Relaxed structures from a DFT study of CH2CHCH2 adsorbed on Si-terminated CoSi2(111) precovered with 16.1 Si per nm²

They can include metastable forms and reference structures, such as a clean host or a free molecule. Learned potentials proposed many of the starting structures, and made any amorphous part.

A slab (C3Co36H5Si90), relaxed in rev-vdW-DF2 with the first 54 atoms held:
134
Lattice="11.3475 0 0 -5.6737 9.8272 0 0 0 30" pbc="T T F"
Si 0 2.184 6
Si 3.783 2.184 6
Si 7.565 2.184 6
Si -1.891 5.46 6
Si 1.891 5.46 6
Si 5.674 5.46 6
Si -3.782 8.735 6
Si 0 8.735 6
Si 3.783 8.735 6
Co 1.891 1.092 6.772
Co 5.674 1.092 6.772
Co 9.456 1.092 6.772
Co 0 4.368 6.772
Co 3.783 4.368 6.772
Co 7.565 4.368 6.772
Co -1.891 7.643 6.772
Co 1.891 7.643 6.772
Co 5.674 7.643 6.772
Si 0 0 7.544
Si 3.783 0 7.544
Si 7.565 0 7.544
Si -1.891 3.276 7.544
Si 1.891 3.276 7.544
Si 5.674 3.276 7.544
Si -3.783 6.552 7.544
Si 0 6.552 7.544
Si 3.783 6.552 7.544
Si 1.891 1.092 9.088
Si 5.674 1.092 9.088
Si 9.456 1.092 9.088
Si 0 4.368 9.088
Si 3.783 4.368 9.088
Si 7.565 4.368 9.088
Si -1.891 7.643 9.088
Si 1.891 7.643 9.088
Si 5.674 7.643 9.088
Co 0 0 9.861
Co 3.783 0 9.861
Co 7.565 0 9.861
Co -1.891 3.276 9.861
Co 1.891 3.276 9.861
Co 5.674 3.276 9.861
Co -3.783 6.552 9.861
Co 0 6.552 9.861
Co 3.783 6.552 9.861
Si 0 2.184 10.633
Si 3.783 2.184 10.633
Si 7.565 2.184 10.633
Si -1.891 5.46 10.633
Si 1.891 5.46 10.633
Si 5.674 5.46 10.633
Si -3.782 8.735 10.633
Si 0 8.735 10.633
Si 3.783 8.735 10.633
Si 7.581 0.004 12.186
Si 1.909 3.263 12.18
Si 5.712 3.254 12.187
Si 9.461 3.26 12.186
Si -3.761 6.527 12.18
Si 0.015 6.543 12.183
Si 3.802 6.543 12.18
Si -5.664 9.822 12.175
Si -1.86 9.821 12.18
Co 0 2.175 12.947
Co 3.818 2.174 12.94
Co 1.909 5.45 12.945
Co 5.7 5.434 12.94
Co -3.758 8.722 12.908
Co 3.79 8.74 12.947
Co 7.586 2.172 13.017
Co -1.881 5.441 12.956
Co 0.021 8.736 12.956
Si 1.905 1.093 13.654
Si 0.014 4.362 13.707
Si 3.797 4.36 13.699
Si -1.869 7.631 13.692
Si 1.904 7.634 13.707
Si 5.68 7.631 13.654
Si 5.693 1.086 13.762
Si 9.467 1.086 13.77
Si 7.58 4.354 13.762
Si -0.017 2.211 15.234
Si 3.812 2.205 15.225
Si -1.872 5.436 15.245
Si 5.67 5.424 15.225
Si 1.895 5.458 15.238
Si -3.775 8.731 15.159
Si 0.031 8.731 15.245
Si 3.751 8.737 15.234
Si 7.583 2.174 15.336
Co 1.889 1.103 15.977
Co 5.664 7.641 15.977
Co -0.001 4.371 16.068
Co 3.795 4.361 16.059
Co -1.892 7.645 16.056
Co 1.889 7.643 16.068
Co 5.662 1.076 16.17
Co 9.492 1.071 16.196
Co 7.573 4.387 16.171
Si 3.749 0 16.571
Si -3.799 6.582 16.571
Si -5.631 9.803 16.578
Si 1.896 3.286 16.733
Si 3.776 6.542 16.733
Si 5.671 3.278 16.843
Si 0.007 6.548 16.771
Si -1.873 3.276 16.854
Si 1.9 9.812 16.854
Si 1.947 1.122 18.232
Si 5.675 7.58 18.232
Si 0.036 4.359 18.389
Si 3.807 4.353 18.379
Si -1.842 7.615 18.354
Si 1.917 7.617 18.389
Si 5.71 1.08 18.529
Si 7.593 4.342 18.529
Si 9.606 1.006 18.582
Si -3.772 6.621 19.327
Si -1.947 9.782 19.327
Si 1.929 3.253 19.399
Si 0.042 6.527 19.441
Si 3.821 6.53 19.399
Si -5.348 9.639 19.373
Si -1.809 3.247 19.472
Si 5.67 3.278 19.5
Si 1.957 9.77 19.472
C -4.155 7.463 21.03
C -4.257 9.01 20.971
C -2.866 9.696 21.029
H 2.704 0.914 21.366
H 6.236 7.029 21.367
H -3.385 7.174 21.767
H -2.231 9.175 21.768
H -4.827 9.34 21.858

A slab (C3Co36H5Si90), relaxed in rev-vdW-DF2 with the first 54 atoms held:
134
Lattice="11.3475 0 0 -5.6737 9.8272 0 0 0 30" pbc="T T F"
Si 0 2.184 6
Si 3.783 2.184 6
Si 7.565 2.184 6
Si -1.891 5.46 6
Si 1.891 5.46 6
Si 5.674 5.46 6
Si -3.782 8.735 6
Si 0 8.735 6
Si 3.783 8.735 6
Co 1.891 1.092 6.772
Co 5.674 1.092 6.772
Co 9.456 1.092 6.772
Co 0 4.368 6.772
Co 3.783 4.368 6.772
Co 7.565 4.368 6.772
Co -1.891 7.643 6.772
Co 1.891 7.643 6.772
Co 5.674 7.643 6.772
Si 0 0 7.544
Si 3.783 0 7.544
Si 7.565 0 7.544
Si -1.891 3.276 7.544
Si 1.891 3.276 7.544
Si 5.674 3.276 7.544
Si -3.783 6.552 7.544
Si 0 6.552 7.544
Si 3.783 6.552 7.544
Si 1.891 1.092 9.088
Si 5.674 1.092 9.088
Si 9.456 1.092 9.088
Si 0 4.368 9.088
Si 3.783 4.368 9.088
Si 7.565 4.368 9.088
Si -1.891 7.643 9.088
Si 1.891 7.643 9.088
Si 5.674 7.643 9.088
Co 0 0 9.861
Co 3.783 0 9.861
Co 7.565 0 9.861
Co -1.891 3.276 9.861
Co 1.891 3.276 9.861
Co 5.674 3.276 9.861
Co -3.783 6.552 9.861
Co 0 6.552 9.861
Co 3.783 6.552 9.861
Si 0 2.184 10.633
Si 3.783 2.184 10.633
Si 7.565 2.184 10.633
Si -1.891 5.46 10.633
Si 1.891 5.46 10.633
Si 5.674 5.46 10.633
Si -3.782 8.735 10.633
Si 0 8.735 10.633
Si 3.783 8.735 10.633
Si 7.607 0 12.185
Si 9.47 3.241 12.182
Si 1.911 3.265 12.183
Si 5.697 3.266 12.183
Si -3.772 6.532 12.177
Si 0.028 6.538 12.182
Si 3.806 6.54 12.183
Si -1.868 9.823 12.18
Si 5.672 9.819 12.181
Co -1.875 5.422 12.918
Co -3.786 8.732 12.919
Co 0.046 8.739 12.927
Co 0.013 2.169 12.954
Co 3.806 2.172 12.954
Co 7.578 2.175 12.977
Co 1.913 5.453 12.954
Co 5.697 5.451 12.963
Co 3.8 8.718 12.98
Si -1.875 7.634 13.591
Si 1.9 1.092 13.706
Si 5.694 1.093 13.736
Si 9.468 1.08 13.74
Si 0.022 4.348 13.706
Si 3.801 4.36 13.71
Si 7.574 4.351 13.736
Si 1.917 7.632 13.736
Si 5.678 7.632 13.736
Si 3.797 2.213 15.242
Si -1.886 5.397 15.187
Si 1.932 5.44 15.243
Si -3.823 8.754 15.187
Si 0.064 8.762 15.2
Si -0.003 2.171 15.253
Si 7.562 2.183 15.289
Si 5.666 5.443 15.256
Si 3.79 8.717 15.289
Co -1.881 7.639 15.86
Co 1.896 1.091 16.072
Co 5.665 1.081 16.143
Co 9.453 1.08 16.088
Co 0.008 4.356 16.073
Co 3.795 4.364 16.077
Co 7.579 4.378 16.138
Co 1.885 7.625 16.142
Co 5.699 7.633 16.135
Si -0.022 6.543 16.512
Si -1.901 9.8 16.515
Si -3.739 6.566 16.559
Si 0.009 0.001 16.819
Si -1.878 3.267 16.821
Si 1.906 3.276 16.784
Si 5.68 3.278 16.821
Si 3.795 6.542 16.821
Si 1.89 9.818 16.843
Si -1.824 7.676 18.051
Si 1.902 1.113 18.395
Si 9.471 1.093 18.409
Si 0.025 4.357 18.395
Si 3.822 4.384 18.401
Si 5.705 1.097 18.498
Si 7.647 4.415 18.494
Si 1.913 7.66 18.497
Si 5.766 7.676 18.49
Si -0.103 6.584 19.291
Si -1.908 9.718 19.291
Si 1.939 3.299 19.44
Si -3.529 6.686 19.364
Si 7.619 0.024 19.501
Si 0.014 0.054 19.46
Si -1.829 3.246 19.466
Si 5.716 3.321 19.459
Si 3.848 6.558 19.453
C -1.065 6.634 20.987
C -2.462 7.307 20.951
C -2.345 8.854 20.983
H -1.152 5.578 21.297
H -3.302 9.307 21.295
H -0.437 7.144 21.74
H -1.588 9.141 21.736
H -3.015 6.989 21.854

A slab (C3Co36H5Si90), relaxed in rev-vdW-DF2 with the first 54 atoms held:
134
Lattice="11.3475 0 0 -5.6737 9.8272 0 0 0 30" pbc="T T F"
Si 0 2.184 6
Si 3.783 2.184 6
Si 7.565 2.184 6
Si -1.891 5.46 6
Si 1.891 5.46 6
Si 5.674 5.46 6
Si -3.782 8.735 6
Si 0 8.735 6
Si 3.783 8.735 6
Co 1.891 1.092 6.772
Co 5.674 1.092 6.772
Co 9.456 1.092 6.772
Co 0 4.368 6.772
Co 3.783 4.368 6.772
Co 7.565 4.368 6.772
Co -1.891 7.643 6.772
Co 1.891 7.643 6.772
Co 5.674 7.643 6.772
Si 0 0 7.544
Si 3.783 0 7.544
Si 7.565 0 7.544
Si -1.891 3.276 7.544
Si 1.891 3.276 7.544
Si 5.674 3.276 7.544
Si -3.783 6.552 7.544
Si 0 6.552 7.544
Si 3.783 6.552 7.544
Si 1.891 1.092 9.088
Si 5.674 1.092 9.088
Si 9.456 1.092 9.088
Si 0 4.368 9.088
Si 3.783 4.368 9.088
Si 7.565 4.368 9.088
Si -1.891 7.643 9.088
Si 1.891 7.643 9.088
Si 5.674 7.643 9.088
Co 0 0 9.861
Co 3.783 0 9.861
Co 7.565 0 9.861
Co -1.891 3.276 9.861
Co 1.891 3.276 9.861
Co 5.674 3.276 9.861
Co -3.783 6.552 9.861
Co 0 6.552 9.861
Co 3.783 6.552 9.861
Si 0 2.184 10.633
Si 3.783 2.184 10.633
Si 7.565 2.184 10.633
Si -1.891 5.46 10.633
Si 1.891 5.46 10.633
Si 5.674 5.46 10.633
Si -3.782 8.735 10.633
Si 0 8.735 10.633
Si 3.783 8.735 10.633
Si -1.868 3.262 12.182
Si 1.916 3.263 12.181
Si 5.696 3.26 12.176
Si -3.758 6.54 12.177
Si 0.029 6.544 12.186
Si 3.804 6.539 12.178
Si -5.65 9.812 12.181
Si -1.866 9.812 12.186
Si 1.912 9.806 12.186
Co 0.022 2.171 12.944
Co 7.584 2.163 12.944
Co 5.69 5.45 12.941
Co -1.863 5.453 12.944
Co 3.805 2.17 12.951
Co 1.914 5.448 12.951
Co -3.759 8.722 12.951
Co 0.016 8.726 12.969
Co 3.804 8.721 12.951
Si 1.906 1.084 13.708
Si 5.689 1.081 13.73
Si 9.479 1.078 13.707
Si 0.023 4.355 13.707
Si 3.793 4.358 13.709
Si 7.585 4.356 13.678
Si -1.874 7.636 13.73
Si 1.907 7.634 13.723
Si 5.687 7.639 13.709
Si 7.597 2.149 15.228
Si 0.018 2.174 15.241
Si 3.776 2.162 15.239
Si -1.845 5.449 15.228
Si 1.904 5.457 15.249
Si 5.666 5.464 15.212
Si 3.791 8.726 15.249
Si -3.767 8.752 15.239
Si 0.005 8.732 15.271
Co 7.589 4.354 16.021
Co 1.903 1.085 16.068
Co 5.683 1.093 16.112
Co 9.474 1.077 16.06
Co 0.021 4.359 16.06
Co 3.797 4.359 16.076
Co -1.888 7.634 16.112
Co 1.899 7.639 16.075
Co 5.688 7.635 16.075
Si 5.692 3.281 16.563
Si 7.57 6.533 16.563
Si -1.866 3.261 16.752
Si 1.899 3.264 16.78
Si 0.009 6.539 16.797
Si 3.792 6.546 16.773
Si -5.66 9.826 16.78
Si -1.889 9.826 16.81
Si 1.907 9.826 16.797
Si 7.602 4.347 18.294
Si 1.888 1.094 18.387
Si 9.464 1.085 18.38
Si 0.011 4.365 18.38
Si 3.756 4.386 18.394
Si 1.86 7.662 18.397
Si 5.644 7.658 18.394
Si 5.681 1.094 18.454
Si -1.888 7.638 18.455
Si 5.688 3.354 19.307
Si 7.505 6.502 19.307
Si -0.001 0.017 19.441
Si -1.875 3.267 19.402
Si 1.877 3.269 19.441
Si 3.747 6.573 19.405
Si 3.766 0.011 19.452
Si 7.586 0.001 19.454
Si 0.01 6.534 19.454
C 6.009 3.79 21.265
C 7.288 6.007 21.265
H 6.948 3.237 21.436
H -3.111 5.472 21.437
C 6.107 5.211 21.473
H 5.188 5.74 21.741
H 5.156 3.325 21.778
H 7.263 6.979 21.777
